Relaxed structures from a DFT study of Rh divacancy in Rh (Fm-3m)

They can include metastable forms and reference structures, such as a clean host or a free molecule. Learned potentials proposed many of the starting structures, and made any amorphous part.

A periodic cell (Rh106), relaxed in r2SCAN:
106
Lattice="0 11.4019 0 0 0 11.4019 11.4019 0 0" pbc="T T T"
Rh 11.384 0.004 -0.001
Rh 1.897 1.901 -0.001
Rh 9.469 1.901 0.031
Rh 7.627 3.789 0.022
Rh 11.36 3.79 0.03
Rh 1.895 5.698 -0.001
Rh 5.706 5.701 -0.001
Rh 9.502 5.675 0.025
Rh 7.603 7.616 -0.001
Rh 11.395 7.604 0.001
Rh 1.895 0.007 1.898
Rh 5.745 0.011 1.866
Rh 9.478 0.012 1.873
Rh 3.805 1.9 1.897
Rh 7.636 1.901 1.865
Rh 11.372 1.926 1.898
Rh 1.882 3.801 1.898
Rh 5.72 3.797 1.896
Rh 3.8 5.699 1.898
Rh 7.629 5.675 1.897
Rh 11.375 5.672 1.899
Rh 1.896 7.594 1.899
Rh 5.71 7.599 1.895
Rh 9.501 7.587 1.897
Rh 3.808 9.505 1.897
Rh 7.603 9.528 1.871
Rh 11.399 9.502 1.897
Rh 3.81 0 3.792
Rh 7.604 0.004 3.78
Rh 11.394 0.003 3.79
Rh 1.897 1.903 3.798
Rh 5.707 1.9 3.793
Rh 9.503 1.926 3.767
Rh 3.804 3.798 3.795
Rh 7.634 3.79 3.755
Rh 11.374 3.799 3.77
Rh 1.897 5.7 3.797
Rh 5.704 5.699 3.797
Rh 9.504 5.672 3.77
Rh 3.804 7.605 3.796
Rh 7.605 7.604 3.79
Rh 11.398 7.599 3.794
Rh 1.903 9.5 3.801
Rh 5.703 9.504 3.796
Rh 9.501 9.502 3.794
Rh 1.899 0.002 5.696
Rh 5.705 0.003 5.697
Rh 9.502 0.007 5.693
Rh 0.001 1.903 5.695
Rh 3.801 1.901 5.699
Rh 7.603 1.901 5.695
Rh 1.894 3.803 5.692
Rh 5.708 3.801 5.691
Rh 9.502 3.801 5.68
Rh 0 5.7 5.695
Rh 3.801 5.702 5.7
Rh 7.603 5.698 5.692
Rh 1.898 7.598 5.696
Rh 5.704 7.598 5.696
Rh 9.503 7.594 5.693
Rh 0.003 9.5 5.701
Rh 3.8 9.501 5.699
Rh 7.602 9.504 5.701
Rh 7.602 -0.001 7.618
Rh 11.396 0 7.607
Rh 1.902 1.901 7.598
Rh 5.702 1.898 7.603
Rh 9.501 1.9 7.603
Rh 3.804 3.799 7.601
Rh 7.602 3.794 7.605
Rh 11.399 3.798 7.601
Rh 1.902 5.702 7.599
Rh 5.699 5.703 7.597
Rh 9.502 5.699 7.597
Rh 3.804 7.605 7.602
Rh 7.601 7.609 7.605
Rh 11.401 7.605 7.602
Rh 1.901 9.501 7.598
Rh 5.703 9.503 7.603
Rh 9.501 9.505 7.606
Rh 3.808 11.4 7.606
Rh 1.899 0.003 9.503
Rh 5.731 0.002 9.528
Rh 9.47 0.011 9.542
Rh 3.805 1.898 9.499
Rh 7.602 1.875 9.53
Rh 11.397 1.901 9.505
Rh 1.893 3.801 9.506
Rh 5.71 3.798 9.508
Rh 9.501 3.797 9.518
Rh -0.001 5.699 9.502
Rh 3.799 5.702 9.497
Rh 7.603 5.701 9.503
Rh 1.898 7.598 9.501
Rh 5.706 7.604 9.504
Rh 9.499 7.599 9.507
Rh 3.805 9.503 9.5
Rh 7.601 9.531 9.527
Rh 11.4 9.504 9.501
Rh 3.82 -0.001 11.4
Rh 5.733 1.875 11.399
Rh 3.807 3.794 11.4
Rh 3.807 7.609 11.399
Rh 1.903 9.504 11.399
Rh 5.73 9.531 11.398
Rh 9.476 9.528 11.4

A periodic cell (Rh106), relaxed in r2SCAN:
106
Lattice="0 11.4019 0 0 0 11.4019 11.4019 0 0" pbc="T T T"
Rh 3.802 3.8 -0.001
Rh 5.708 5.711 -0.001
Rh 0 7.602 -0.001
Rh 3.816 7.616 -0.001
Rh 1.901 0 1.896
Rh 9.499 0.029 1.867
Rh 3.803 1.897 1.897
Rh 7.63 1.897 1.867
Rh 11.374 1.903 1.868
Rh 1.897 3.799 1.9
Rh 5.705 3.799 1.897
Rh 9.505 3.772 1.868
Rh 3.803 5.705 1.9
Rh 7.602 5.701 1.896
Rh 11.401 5.697 1.9
Rh 1.905 7.603 1.9
Rh 5.699 7.631 1.868
Rh 9.498 7.603 1.897
Rh 3.83 9.499 1.868
Rh 7.574 9.506 1.866
Rh 11.401 9.506 1.897
Rh 5.706 11.374 1.866
Rh 7.602 0 3.789
Rh 11.401 0.003 3.796
Rh 1.896 1.898 3.789
Rh 5.71 1.893 3.784
Rh 9.5 1.899 3.777
Rh -0.001 3.8 3.797
Rh 3.801 3.801 3.803
Rh 7.604 3.799 3.796
Rh 1.901 5.701 3.796
Rh 5.705 5.706 3.789
Rh 9.499 5.696 3.79
Rh 0.001 7.601 3.803
Rh 3.803 7.603 3.796
Rh 7.599 7.604 3.796
Rh 1.906 9.505 3.79
Rh 5.704 9.504 3.777
Rh 9.494 9.51 3.785
Rh 3.803 11.399 3.796
Rh 1.901 0 5.7
Rh 9.503 0.003 5.7
Rh 0 1.902 5.7
Rh 3.801 1.9 5.7
Rh 7.605 1.901 5.7
Rh 1.901 3.801 5.7
Rh 5.703 3.801 5.7
Rh 9.503 3.8 5.7
Rh 0.001 5.702 5.7
Rh 3.801 5.701 5.7
Rh 7.602 5.701 5.7
Rh 1.901 7.601 5.7
Rh 5.701 7.603 5.7
Rh 9.501 7.602 5.7
Rh 0.001 9.503 5.7
Rh 3.802 9.501 5.7
Rh 7.599 9.501 5.7
Rh 5.701 11.399 5.7
Rh 7.602 0 7.61
Rh 11.401 0.003 7.603
Rh 1.896 1.898 7.61
Rh 5.709 1.893 7.615
Rh 9.5 1.899 7.622
Rh -0.001 3.799 7.603
Rh 3.801 3.801 7.597
Rh 7.604 3.799 7.603
Rh 1.901 5.701 7.604
Rh 5.704 5.706 7.61
Rh 9.499 5.696 7.61
Rh 0.001 7.601 7.597
Rh 3.803 7.603 7.603
Rh 7.599 7.604 7.603
Rh 1.906 9.505 7.61
Rh 5.704 9.504 7.623
Rh 9.494 9.51 7.615
Rh 3.803 11.399 7.604
Rh 1.901 0 9.503
Rh 9.498 0.028 9.533
Rh 3.803 1.897 9.502
Rh 7.63 1.897 9.533
Rh 11.373 1.903 9.531
Rh 1.897 3.799 9.499
Rh 5.705 3.799 9.502
Rh 9.505 3.772 9.531
Rh -0.001 5.697 9.499
Rh 3.803 5.706 9.499
Rh 7.602 5.701 9.503
Rh 1.905 7.603 9.499
Rh 5.699 7.631 9.531
Rh 9.498 7.603 9.502
Rh 3.83 9.499 9.531
Rh 7.574 9.506 9.533
Rh 11.401 9.506 9.502
Rh 5.705 11.374 9.533
Rh 7.602 0.001 11.401
Rh 11.376 0.026 11.401
Rh 1.891 1.895 11.401
Rh 5.72 1.882 11.401
Rh 7.628 3.774 11.401
Rh 11.388 3.786 11.401
Rh 1.901 5.701 11.401
Rh 9.496 5.691 11.401
Rh 7.576 7.628 11.401
Rh 1.911 9.508 11.401
Rh 9.484 9.52 11.4
Rh 3.828 11.377 11.401

A periodic cell (Rh106), relaxed in r2SCAN:
106
Lattice="0 11.4019 0 0 0 11.4019 11.4019 0 0" pbc="T T T"
Rh 1.898 0.001 1.896
Rh 9.481 0.022 1.862
Rh 3.803 1.9 1.896
Rh 7.622 1.88 1.863
Rh 11.375 1.903 1.868
Rh 1.896 3.802 1.897
Rh 5.706 3.796 1.894
Rh 9.504 3.773 1.868
Rh 0.001 5.697 1.897
Rh 3.8 5.702 1.902
Rh 7.602 5.699 1.896
Rh 1.901 7.601 1.902
Rh 5.701 7.606 1.897
Rh 9.501 7.604 1.896
Rh 3.805 9.502 1.897
Rh 7.6 9.53 1.868
Rh 11.397 9.507 1.894
Rh 5.729 11.4 1.868
Rh 3.809 0 3.791
Rh 7.601 0 3.778
Rh 11.392 0.004 3.785
Rh 1.893 1.901 3.791
Rh 5.711 1.897 3.785
Rh 9.502 1.901 3.778
Rh 3.803 3.799 3.799
Rh 7.605 3.791 3.785
Rh 11.399 3.799 3.796
Rh 1.898 5.699 3.797
Rh 5.704 5.7 3.798
Rh 9.502 5.694 3.791
Rh 3.804 7.604 3.797
Rh 7.601 7.61 3.791
Rh 11.4 7.603 3.799
Rh 1.899 9.504 3.799
Rh 5.704 9.505 3.795
Rh 9.499 9.512 3.785
Rh 1.898 0 5.699
Rh 5.7 0 5.699
Rh 9.501 0.001 5.699
Rh 0.001 1.901 5.699
Rh 3.803 1.901 5.699
Rh 7.602 1.9 5.699
Rh 1.904 3.803 5.699
Rh 5.699 3.803 5.699
Rh 9.502 3.802 5.699
Rh 0.002 5.705 5.699
Rh 3.8 5.702 5.699
Rh 7.601 5.699 5.699
Rh 1.901 7.601 5.699
Rh 5.7 7.599 5.699
Rh 9.502 7.604 5.699
Rh 0.002 9.5 5.699
Rh 3.798 9.501 5.699
Rh 7.601 9.501 5.699
Rh 3.809 0 7.607
Rh 7.601 0.001 7.62
Rh 11.392 0.004 7.613
Rh 1.893 1.901 7.607
Rh 5.711 1.898 7.613
Rh 9.502 1.901 7.62
Rh 3.802 3.799 7.6
Rh 7.605 3.791 7.613
Rh 11.4 3.799 7.603
Rh 1.898 5.699 7.601
Rh 5.704 5.7 7.6
Rh 9.502 5.694 7.607
Rh 3.804 7.604 7.601
Rh 7.601 7.61 7.607
Rh 11.4 7.603 7.6
Rh 1.899 9.504 7.6
Rh 5.704 9.505 7.603
Rh 9.499 9.512 7.613
Rh 1.898 0.001 9.502
Rh 9.481 0.022 9.536
Rh 3.803 1.9 9.502
Rh 7.622 1.88 9.536
Rh 11.375 1.903 9.53
Rh 1.896 3.802 9.501
Rh 5.706 3.796 9.505
Rh 9.504 3.774 9.53
Rh 0.001 5.697 9.501
Rh 3.8 5.702 9.496
Rh 7.602 5.699 9.502
Rh 1.901 7.601 9.496
Rh 5.701 7.606 9.501
Rh 9.501 7.604 9.502
Rh 3.805 9.502 9.501
Rh 7.6 9.53 9.531
Rh 11.397 9.507 9.504
Rh 5.729 11.4 9.531
Rh 3.818 0.003 11.4
Rh 11.355 0.028 11.4
Rh 1.884 1.899 11.4
Rh 5.748 1.874 11.4
Rh 3.808 3.794 11.4
Rh 7.628 3.754 11.4
Rh 11.375 3.774 11.4
Rh 1.901 5.702 11.4
Rh 5.708 5.694 11.4
Rh 9.5 5.684 11.4
Rh 3.8 7.601 11.4
Rh 7.604 7.619 11.4
Rh 11.395 7.609 11.4
Rh 1.893 9.509 11.4
Rh 5.728 9.529 11.4
Rh 9.475 9.549 11.4

A periodic cell (Rh106), relaxed in r2SCAN:
106
Lattice="0 11.4019 0 0 0 11.4019 11.4019 0 0" pbc="T T T"
Rh 1.924 -0.001 1.873
Rh 5.701 -0.001 1.854
Rh 9.477 0 1.873
Rh 0 1.898 1.897
Rh 3.807 1.863 1.863
Rh 7.595 1.863 1.862
Rh 1.902 3.798 1.898
Rh 5.701 3.792 1.897
Rh 9.5 3.798 1.898
Rh 0 5.701 1.9
Rh 3.799 5.701 1.899
Rh 7.603 5.701 1.898
Rh 1.902 7.603 1.898
Rh 5.701 7.608 1.897
Rh 9.5 7.603 1.898
Rh 0 9.503 1.897
Rh 3.807 9.538 1.863
Rh 7.595 9.537 1.862
Rh 0 0 3.785
Rh 3.808 -0.001 3.772
Rh 7.593 -0.001 3.772
Rh 1.902 1.899 3.797
Rh 5.701 1.898 3.791
Rh 9.5 1.899 3.797
Rh 0 3.795 3.794
Rh 3.803 3.79 3.789
Rh 7.599 3.79 3.789
Rh 1.899 5.701 3.801
Rh 5.701 5.701 3.8
Rh 9.502 5.7 3.801
Rh 0 7.606 3.794
Rh 3.803 7.611 3.789
Rh 7.599 7.611 3.789
Rh 1.902 9.502 3.797
Rh 5.701 9.503 3.791
Rh 9.5 9.502 3.797
Rh 1.903 -0.001 5.699
Rh 5.701 -0.001 5.699
Rh 9.499 0 5.699
Rh 0 1.901 5.699
Rh 3.799 1.9 5.699
Rh 7.603 1.9 5.699
Rh 1.899 3.802 5.699
Rh 5.701 3.801 5.699
Rh 9.502 3.802 5.699
Rh 0 5.7 5.699
Rh 3.799 5.701 5.699
Rh 7.602 5.7 5.7
Rh 1.899 7.598 5.7
Rh 5.701 7.6 5.699
Rh 9.502 7.598 5.699
Rh 0 9.5 5.7
Rh 3.799 9.501 5.7
Rh 7.603 9.501 5.7
Rh 0 0 7.614
Rh 3.808 -0.001 7.627
Rh 7.593 0 7.627
Rh 1.902 1.899 7.602
Rh 5.701 1.898 7.607
Rh 9.5 1.899 7.602
Rh 0 3.795 7.605
Rh 3.802 3.79 7.61
Rh 7.599 3.79 7.61
Rh 1.899 5.7 7.598
Rh 5.701 5.701 7.599
Rh 9.502 5.7 7.598
Rh 0 7.606 7.605
Rh 3.802 7.611 7.61
Rh 7.599 7.611 7.61
Rh 1.902 9.502 7.602
Rh 5.701 9.503 7.607
Rh 9.5 9.502 7.602
Rh 1.925 0 9.526
Rh 5.7 -0.001 9.545
Rh 9.478 0 9.526
Rh 0 1.898 9.502
Rh 3.807 1.864 9.536
Rh 7.595 1.863 9.537
Rh 1.902 3.798 9.501
Rh 5.701 3.793 9.502
Rh 9.5 3.798 9.501
Rh 0 5.7 9.499
Rh 3.799 5.7 9.5
Rh 7.603 5.701 9.5
Rh 1.902 7.603 9.501
Rh 5.701 7.608 9.502
Rh 9.5 7.603 9.501
Rh 0 9.503 9.502
Rh 3.807 9.537 9.536
Rh 7.595 9.538 9.537
Rh 0 -0.001 11.4
Rh 1.925 1.873 11.4
Rh 5.701 1.855 11.4
Rh 9.477 1.873 11.4
Rh 0 3.785 11.4
Rh 3.808 3.773 11.401
Rh 7.593 3.773 11.4
Rh 1.903 5.701 11.4
Rh 5.701 5.701 11.4
Rh 9.499 5.701 11.4
Rh 0 7.616 11.4
Rh 3.808 7.628 11.401
Rh 7.594 7.628 11.4
Rh 1.925 9.528 11.4
Rh 5.701 9.546 11.4
Rh 9.477 9.528 11.4
